Relaxed point defects in La3SnO6 (R-3)

Each is one defect in a periodic cell, named by the atoms that it adds and removes. Nearby atoms may have rearranged, and its site needn't be the most stable one. Unless it was free, the lattice is the bulk crystal's, which may come from another functional.

One interstitial Na atom (La18NaO36Sn6, charge +1), loosely relaxed in r2SCAN:
61
Lattice="5.1497 -8.9196 0 -5.1497 -8.9196 0 0 0 -11.4401" pbc="T T T"
Sn 0.012 -0.025 -11.389
O -0.832 -9.71 -10.668
O 1.859 -12.336 -10.551
O -1.219 -13.551 -10.493
O 3.42 -8.585 -10.271
O -4.092 -7.626 -10.134
La 0.909 -8.201 -10.04
La -2.522 -5.714 -9.975
La 1.528 -3.936 -10.021
O 0.505 -1.556 -10.034
Sn 0.028 -12.222 -9.355
La 3.298 -10.894 -9.296
La -1.009 -15.541 -9.085
La -2.533 -9.351 -9.112
O -1.023 -7.234 -8.87
O 1.684 -6.147 -8.911
O -0.64 -4.358 -8.943
O 0.845 -14.097 -8.479
O 1.514 -9.713 -8.466
O -2.62 -11.607 -8.374
Sn 0.011 -5.904 -7.614
Na 0.433 -2.432 -7.619
O 3.48 -11.05 -6.994
O -2.514 -9.287 -6.822
O -0.849 -15.686 -6.74
O 1.012 -4.548 -6.386
O 0.677 -7.437 -6.29
O -1.683 -5.711 -6.332
La 1.63 -9.863 -6.203
La 1.015 -14.229 -6.142
La -2.366 -11.498 -6.026
Sn -0.069 -17.568 -5.847
La -1.498 -7.977 -5.331
La 2.535 -6.206 -5.275
La -1.001 -3.568 -5.228
O -0.968 -13.231 -5.059
O 1.68 -12.164 -5.046
O -0.494 -10.286 -4.981
O 3.212 -8.617 -4.73
O -3.934 -7.323 -4.73
O 0.912 -2.167 -4.696
Sn 0.081 -11.901 -3.773
O -1.467 -7.769 -2.959
O 2.448 -6.364 -2.997
O -0.977 -3.55 -2.968
O -1.623 -11.701 -2.573
O 0.681 -13.516 -2.538
O 1.102 -10.581 -2.473
La 2.706 -8.608 -2.352
La 0.944 -2.399 -2.356
La -3.615 -6.956 -2.328
Sn -0.079 -6.187 -2.109
La -1.54 -13.934 -1.489
La 2.531 -12.277 -1.463
La -0.993 -9.592 -1.496
O -0.576 -16.304 -1.252
O -3.492 -9.214 -1.234
O 4.065 -10.277 -1.125
O 0.751 -7.86 -1.034
O -2.093 -5.723 -0.872
O 1.506 -4.167 -0.877

One interstitial Na atom (La18NaO36Sn6, charge -1), loosely relaxed in r2SCAN:
61
Lattice="5.1497 -8.9196 0 -5.1497 -8.9196 0 0 0 -11.4401" pbc="T T T"
O -1.183 -13.498 -10.617
O 1.728 -12.081 -10.583
O -0.844 -10.191 -10.518
O 3.498 -8.595 -10.281
O 0.633 -1.548 -10.298
O -4.095 -7.648 -10.174
La 1.016 -8.33 -10.059
La 1.567 -3.895 -10.135
La -2.515 -5.661 -9.978
O -0.706 -4.106 -9.736
Sn -0.036 -11.86 -9.418
La 3.48 -10.901 -9.327
La -0.91 -15.438 -9.07
O -1.052 -7.474 -9.128
O 1.672 -6.201 -9.079
La -2.679 -9.351 -9.045
O 1.492 -9.927 -8.514
O 1.087 -14.381 -8.312
O -2.889 -11.623 -8.248
Sn -0.01 -6.198 -7.765
Na 0.267 -3.361 -7.581
O 3.548 -11.314 -7.019
O -1.121 -15.388 -6.83
O -2.608 -9.192 -6.769
O 0.706 -7.61 -6.361
La 1.694 -9.974 -6.237
La 0.882 -14.315 -6.033
La -2.49 -11.448 -5.964
Sn 5.108 -8.935 -5.829
O 1.136 -4.354 -5.725
O -2.049 -5.765 -5.269
La -1.453 -7.983 -5.217
La 2.445 -6.212 -5.239
La -1.104 -3.753 -5.052
O -1.061 -13.203 -4.954
O 1.67 -12.117 -5.032
O -0.49 -10.298 -5.048
O 3.14 -8.694 -4.742
O -4.205 -7.503 -4.688
O 0.673 -1.682 -4.632
Sn 0.049 -11.865 -3.811
O -1.419 -7.86 -2.914
O 2.014 -6.263 -2.825
O -0.665 -4.025 -2.707
O 0.651 -13.458 -2.609
O -1.655 -11.598 -2.601
O 1.113 -10.629 -2.53
La 2.665 -8.649 -2.388
La -3.523 -6.924 -2.447
La 1.013 -2.255 -2.378
Sn 0.242 -5.732 -1.677
La -1.412 -13.915 -1.51
La -0.935 -9.583 -1.453
O -0.597 -16.259 -1.358
La 2.482 -12.282 -1.386
O 4.112 -10.263 -1.276
O -3.462 -9.137 -1.291
O 1.597 -4.11 -1.009
O 0.976 -8.397 -0.88
O -2.645 -5.566 -0.801
Sn -5.118 -8.873 -0.038

One interstitial Na atom (La18NaO36Sn6, atomic moments summing to 0.6 μB), loosely relaxed in r2SCAN:
61
Lattice="5.1497 -8.9196 0 -5.1497 -8.9196 0 0 0 -11.4401" pbc="T T T"
Sn 0.025 -0.048 -11.312
O -0.671 -9.895 -10.693
O -1.249 -13.478 -10.568
O 2.018 -12.394 -10.626
O 3.515 -8.67 -10.075
La 1.02 -8.302 -10.037
O -4.047 -7.693 -10.021
La -2.497 -5.742 -10.005
La 1.514 -3.93 -9.971
O 0.585 -1.589 -10.007
Sn 0.045 -12.108 -9.421
La -0.985 -15.427 -9.192
La 3.455 -11.048 -9.212
La -2.439 -9.408 -9.197
O -0.677 -4.464 -8.957
O -0.976 -7.347 -8.944
O 1.686 -6.187 -8.948
O 0.904 -14.101 -8.545
O -2.362 -11.654 -8.483
O 1.518 -9.923 -8.524
Sn 0.018 -5.988 -7.657
Na 0.043 -0.074 -7.472
O -0.847 -15.769 -6.911
O 3.748 -10.811 -6.93
O -2.822 -9.264 -6.904
O 0.63 -7.543 -6.384
O -1.673 -5.763 -6.431
O 1.052 -4.669 -6.397
La 0.971 -14.33 -6.199
La -2.538 -11.578 -6.183
La 1.588 -9.92 -6.231
La -1.571 -8.025 -5.38
La 2.585 -6.356 -5.357
La -0.983 -3.599 -5.37
O -1.023 -13.259 -5.157
O 1.655 -12.19 -5.151
O -0.617 -10.354 -5.109
O 2.848 -8.729 -4.661
O 0.886 -2.167 -4.667
O -3.689 -7.093 -4.637
Sn -0.001 -0.075 -4.619
Sn 0.008 -11.941 -3.879
O 2.687 -6.413 -3.054
O -1.012 -3.508 -3.055
O -1.485 -7.852 -2.963
O 0.636 -13.514 -2.569
O -1.68 -11.716 -2.623
O 1.041 -10.607 -2.559
La 2.69 -8.591 -2.312
La -3.648 -6.982 -2.313
La 0.891 -2.428 -2.275
Sn -0.192 -6.239 -2.165
La -1.572 -13.914 -1.498
La 2.493 -12.271 -1.523
La -0.985 -9.653 -1.522
O -3.44 -9.243 -1.09
O -0.583 -16.257 -1.028
O 4.04 -10.303 -1.02
O 0.719 -7.842 -1.02
O -1.981 -5.771 -0.968
O 1.426 -4.187 -0.84
